Relaxed surfaces of LuN4Pa3 (P4/nmm)

Miller indices refer to the conventional cell with roughly a = 3.5 Å, c = 19.5 Å. A slab's termination, or an adsorbate's site, needn't be the most stable one. Unless it was free, the lattice is the bulk crystal's, which may come from another functional.

A (001) slab (2 Lu, 8 N and 6 Pa atoms), relaxed in r2SCAN:
16
Lattice="3.4691 0 0 0 3.4691 0 0 0 32.7609" pbc="T T F"
Lu 0 1.735 7.825
N 1.735 0 7.872
N 0 1.735 10.056
Pa 1.735 0 10.194
Pa 0 1.735 12.648
N 1.735 0 12.695
Pa 1.735 0 15.146
N 0 1.735 15.113
N 1.735 0 17.648
Pa 0 1.735 17.615
Pa 1.735 0 20.113
N 0 1.735 20.065
Pa 0 1.735 22.567
N 1.735 0 22.705
Lu 1.735 0 24.936
N 0 1.735 24.889

A (001) slab with LuN2Pa3 beyond the crystal's formula (8 Lu, 30 N and 24 Pa atoms), relaxed in r2SCAN:
62
Lattice="3.4691 0 0 0 6.9382 0 0 0 52.3062" pbc="T T F"
N 1.735 0.002 7.837
Lu 0 1.612 7.851
Lu 0 5.33 7.851
N 0 1.719 10.112
N 0 5.223 10.112
Pa 1.735 0.002 10.22
Pa 1.735 3.471 10.178
Pa 0 1.739 12.649
N 1.735 3.471 12.633
Pa 0 5.203 12.649
N 1.735 0.002 12.702
Pa 1.735 0.002 15.147
N 0 1.737 15.127
Pa 1.735 3.471 15.135
N 0 5.205 15.127
N 1.735 0.001 17.638
Pa 0 1.736 17.621
N 1.735 3.47 17.623
Pa 0 5.204 17.621
Pa 1.735 0.001 20.111
N 0 1.735 20.088
Pa 1.735 3.47 20.109
N 0 5.205 20.088
Pa 0 1.735 22.593
Pa 0 5.204 22.593
N 1.735 0 22.658
N 1.735 3.469 22.655
Lu 1.735 0 25.012
N 0 1.735 24.966
Lu 1.735 3.469 25.012
N 0 5.204 24.967
N 1.735 0 27.34
Lu 0 1.735 27.295
N 1.735 3.469 27.339
Lu 0 5.203 27.295
N 0 1.734 29.648
Pa 1.735 0 29.714
Pa 1.735 3.469 29.714
N 0 5.203 29.651
N 1.735 -0.001 32.218
Pa 0 1.734 32.195
N 1.735 3.468 32.218
Pa 0 5.203 32.197
N 0 1.733 34.668
Pa 1.735 3.468 34.685
N 0 5.202 34.683
Pa 1.735 6.936 34.685
Pa 0 1.733 37.16
N 1.735 3.468 37.179
Pa 0 5.202 37.171
N 1.735 6.936 37.179
N 0 1.733 39.604
Pa 1.735 3.47 39.657
N 0 5.202 39.673
Pa 1.735 6.934 39.657
Pa 0 1.733 42.086
Pa 0 5.202 42.128
N 1.735 0.016 42.195
N 1.735 3.449 42.195
Lu 1.735 0.122 44.455
N 0 1.732 44.47
Lu 1.735 3.343 44.455

A (001) slab with Lu4N2 beyond the crystal's formula (8 Lu, 18 N and 12 Pa atoms), relaxed in r2SCAN:
38
Lattice="3.4691 0 0 0 6.9382 0 0 0 37.419" pbc="T T F"
Lu 1.735 3.623 7.846
N 0 5.204 7.804
Lu 1.735 6.785 7.847
N 1.735 3.479 10.035
N 1.735 6.929 10.035
Lu 0 1.735 10.127
Lu 0 5.204 10.158
N 0 1.735 12.43
Pa 1.735 0.002 12.507
Pa 1.735 3.467 12.507
N 0 5.204 12.478
N 1.735 0 14.993
Pa 0 1.735 14.977
N 1.735 3.469 14.991
Pa 0 5.204 14.986
Pa 1.735 0 17.468
N 0 1.735 17.459
Pa 1.735 3.469 17.466
N 0 5.204 17.468
N 1.735 0 19.96
Pa 0 1.734 19.951
N 1.735 3.469 19.951
Pa 0 5.204 19.953
Pa 1.735 0 22.442
N 0 1.734 22.426
Pa 1.735 3.469 22.433
N 0 5.203 22.428
Pa 0 1.732 24.912
N 1.735 3.469 24.941
Pa 0 5.205 24.912
N 1.735 0 24.989
Lu 1.735 0 27.292
Lu 1.735 3.469 27.261
N 0 1.744 27.384
N 0 5.194 27.384
Lu 0 1.888 29.572
N 1.735 3.469 29.615
Lu 0 5.05 29.573

A (001) slab with N6Pa6 beyond the crystal's formula (2 Lu, 14 N and 12 Pa atoms), relaxed in r2SCAN:
28
Lattice="3.4691 0 0 0 3.4691 0 0 0 47.6011" pbc="T T F"
N 0 1.735 7.791
Pa 1.735 0 7.89
N 1.735 0 10.289
Pa 0 1.735 10.323
Pa 1.735 0 12.788
N 0 1.735 12.789
N 1.735 0 15.277
Pa 0 1.735 15.271
N 0 1.735 17.737
Pa 1.735 0 17.758
Pa 0 1.735 20.239
N 1.735 0 20.304
N 0 1.735 22.612
Lu 1.735 0 22.66
Lu 0 1.735 24.941
N 1.735 0 24.989
N 0 1.735 27.297
Pa 1.735 0 27.362
Pa 0 1.735 29.843
N 1.735 0 29.864
Pa 1.735 0 32.33
N 0 1.735 32.325
N 1.735 0 34.812
Pa 0 1.735 34.813
Pa 1.735 0 37.278
N 0 1.735 37.312
Pa 0 1.735 39.711
N 1.735 0 39.81
